Relaxed surfaces of Na2BiNbO6 (R3)

Miller indices refer to the conventional cell with roughly a = 5.6 Å, c = 14.2 Å. A slab's termination, or an adsorbate's site, needn't be the most stable one. Unless it was free, the lattice is the bulk crystal's, which may come from another functional.

A (20-25) slab (6 Bi, 12 Na, 6 Nb and 36 O atoms), relaxed in r2SCAN with the first 23 atoms held:
60
Lattice="5.5723 0 0 -2.7861 12.2467 0 0 0 25.5307" pbc="T T F"
Bi 0 9.144 10.697
O 4.003 4.617 10.842
Na 2.786 11.189 11.049
O 0.478 11.084 11.237
O 1.091 5.161 11.467
Nb 2.786 0.752 11.606
O 1.645 8.471 11.837
Na 0 2.819 11.939
O 2.325 2.585 12.11
O -1.184 8.995 12.439
Bi 2.786 4.605 12.516
O 1.217 0.078 12.662
Na 0 6.65 12.869
O 3.264 6.545 13.057
O 3.877 0.622 13.287
Nb 2.786 8.46 13.425
O 4.431 3.932 13.656
Na 0 10.527 13.758
O 2.325 10.293 13.93
Bi 0 0.067 14.336
O 1.602 4.456 14.258
O 1.217 7.786 14.482
Na 2.786 2.111 14.688
O 3.454 8.947 6.918
Na -0.357 7.473 7.549
O 3.917 1.831 7.843
O -2.618 11.805 7.841
Na -0.012 12.057 8.13
O -1.061 5.395 8.208
Nb 2.747 9.956 8.172
Na 2.879 3.959 8.627
O 0.936 9.575 8.706
O 1.516 6.074 8.78
Bi -0.051 1.525 8.939
O 0.736 3.362 9.297
Nb 0.099 5.298 9.583
O -1.821 9.738 9.71
O 1.621 0.703 9.925
O -0.54 7.279 10.174
Na 2.825 6.851 10.411
O 4.452 1.163 10.661
O 0.464 2.016 14.749
O -1.664 8.384 15.116
Nb 0.011 3.89 15.24
Na 2.915 5.958 15.366
O -0.96 11.838 15.36
O -0.382 5.688 15.805
O 1.743 12.082 16.057
Bi 0.012 7.788 16.216
O 3.941 3.302 16.253
Na 2.762 9.946 16.632
O 1.037 3.374 16.986
O 0.515 9.846 17.012
Nb -0.135 11.654 17.038
Na -0.056 1.264 17.444
O 2.348 6.921 17.452
O 3.328 7.658 17.836
O 3.085 1.144 17.93
Bi 2.831 3.223 17.96
O -1.64 11.443 17.97

A (11-20) slab (4 Bi, 8 Na, 4 Nb and 24 O atoms), relaxed in r2SCAN with the first 16 atoms held:
40
Lattice="5.6279 0 0 0.1107 7.9191 0 0 0 26.3499" pbc="T T F"
O 2.844 1.952 11.305
Nb 2.887 0.051 11.765
Na 0.228 2.119 11.765
Bi 2.942 4.01 11.765
Na 0.309 6.097 11.765
O 2.89 6.023 12.244
O 1.225 0.334 12.856
O 4.568 3.614 12.982
O 3.975 0.33 13.368
O 1.672 3.634 13.41
O 0.086 5.911 14.091
Bi 0.072 0.05 14.552
Na 3.068 2.137 14.552
Nb 0.129 4.011 14.552
Na 3.098 6.079 14.552
O 5.649 2.063 15.03
O 1.842 4.142 8.016
O 5.123 2.462 8.182
O 5.237 5.791 8.328
Bi 0.187 7.81 8.891
Na 2.979 2.415 9.006
Nb 0.328 4.159 8.954
Na 3.078 5.826 9.009
O 0.302 2.124 9.396
O 4.098 4.195 10.13
O 1.843 7.472 10.1
O 4.555 7.674 10.573
O 1.175 4.37 10.671
O 4.028 4.238 15.586
O 1.713 7.634 15.829
O 4.426 7.385 16.063
O 1.108 4.359 16.303
O 2.583 2.028 16.908
Na 0.396 1.89 17.255
Bi 2.931 4.067 17.3
Nb 3.196 0.262 17.425
Na 0.459 6.407 17.384
O 2.731 6.397 18.269
O 4.518 0.823 18.452
O 1.906 7.558 18.716

A (11-23) slab (5 Bi, 10 Na, 5 Nb and 30 O atoms), relaxed in r2SCAN with the first 16 atoms held:
50
Lattice="5.6279 0 0 2.7586 9.2489 0 0 0 26.2481" pbc="T T F"
O 4.431 8.725 11.138
O 7.327 9.12 11.302
O 5.649 3.72 11.41
Na 3.068 4.121 11.681
Bi 2.942 0.801 12.181
O 1.216 1.752 12.94
Na 5.856 6.646 12.858
O 2.844 7.134 12.904
O 4.095 2.212 13.163
Nb 5.757 3.319 13.375
O 1.672 4.512 13.523
O 4.568 4.907 13.688
O 5.649 8.756 13.796
Na 3.068 9.157 14.067
Bi 2.942 5.837 14.567
Na 3.098 2.433 15.244
Bi 5.615 0.122 7.43
O 3.766 0.925 7.969
Na 3.141 5.869 8.199
O 5.457 6.224 8.15
O 1.168 1.494 8.376
O 4.428 3.505 8.742
Nb 2.848 2.481 8.784
O 1.815 4.103 8.787
O 2.723 8.01 8.956
Na 5.857 8.181 9.327
Bi 5.712 4.994 9.688
Na 5.887 1.569 10.568
O 2.783 2.156 10.587
O 3.951 5.966 10.56
O 6.885 6.398 10.756
Nb 2.887 7.489 11.016
O 5.675 2.932 15.322
O 6.867 6.712 15.342
O 4.134 7.138 15.63
O 4.556 0.336 15.852
Nb 5.795 8.364 15.863
O 1.8 0.721 16
O 3.083 4.496 16.197
Na 5.548 5.117 16.401
Bi 5.817 1.586 16.974
O 5.787 7.999 17.628
O 3.849 2.379 17.834
Na 3.396 7.667 17.84
O 6.643 3.424 17.877
Nb 2.817 3.89 17.999
O 0.261 0.508 18.632
O 3.587 5.587 18.637
Na 3.576 0.384 19.03
O 3.114 4.726 19.728

A (01-12) slab (9 Bi, 18 Na, 9 Nb and 54 O atoms), relaxed in r2SCAN with the first 30 atoms held:
90
Lattice="5.5723 0 0 0 16.8838 0 0 0 25.2218" pbc="T T F"
O 4.431 1.672 11.39
O 4.003 4.568 11.37
O 4.431 7.3 11.39
O 4.003 10.196 11.37
O 4.431 12.928 11.39
O 4.003 15.824 11.37
Nb 0 0.129 11.766
Bi 2.786 2.942 11.766
Nb 0 5.757 11.766
Bi 2.786 8.57 11.766
Nb 0 11.385 11.766
Bi 2.786 14.198 11.766
O 1.602 1.216 12.045
O 1.091 4.095 12.049
O 1.602 6.844 12.045
O 1.091 9.723 12.049
O 1.602 12.472 12.045
O 1.091 15.351 12.049
O 5.112 0.086 13.667
O 5.112 5.714 13.667
O 5.112 11.342 13.667
O 3.264 2.89 13.779
Na 0 3.098 13.835
O 3.264 8.518 13.779
Na 0 8.725 13.835
O 3.264 14.146 13.779
Na 0 14.353 13.835
Na 2.786 0.309 13.852
Na 2.786 5.937 13.852
Na 2.786 11.565 13.852
O 1.773 2.991 6.309
O 1.675 7.392 7.153
O 1.226 12.996 7.245
O 1.907 15.58 7.254
O 0.865 2.889 7.426
O 1.825 10.194 7.463
Bi 0.034 5.822 7.721
O 4.543 9.673 7.714
Bi 0.04 16.784 7.694
Bi 0.113 11.368 7.774
O 3.925 12.48 7.823
Nb 2.802 8.602 7.911
Nb 2.77 14.09 7.912
O 3.748 1.282 8.011
Nb 2.829 2.845 7.981
O 4.424 15.1 8.078
O 3.88 4.322 8.178
O 4.202 7.228 8.247
O 0.545 5.616 9.738
O 2.261 8.533 9.703
O 2.264 14.021 9.703
O 0.469 16.853 9.738
O 2.15 2.733 9.767
Na 5.504 8.716 9.844
O 0.461 11.298 9.782
Na 2.782 0.253 9.941
Na 2.884 5.921 9.857
Na 2.81 11.484 9.858
Na 5.527 3.207 9.966
Na 5.555 14.384 9.984
O 1.679 4.571 15.316
O 1.678 10.199 15.315
O 1.164 13.089 15.35
O 1.678 15.826 15.314
O 1.164 1.833 15.351
O 1.164 7.461 15.35
Bi 5.569 0.129 15.76
Bi 5.569 5.757 15.761
Bi 5.568 11.385 15.76
Nb 2.74 2.953 15.852
Nb 2.739 8.58 15.851
Nb 2.739 14.209 15.851
O 3.812 1.278 16.034
O 4.432 4.016 16.027
O 3.812 6.905 16.035
O 4.431 9.644 16.026
O 3.812 12.534 16.036
O 4.431 15.273 16.028
Na 0.054 2.712 17.632
O 2.329 3.135 17.608
Na 2.676 5.543 17.634
Na 0.054 8.34 17.632
O 2.328 8.763 17.607
Na 2.675 11.17 17.633
Na 0.053 13.967 17.632
O 2.326 14.392 17.607
Na 2.676 16.799 17.634
O 0.371 0.314 17.736
O 0.371 5.942 17.736
O 0.37 11.569 17.735
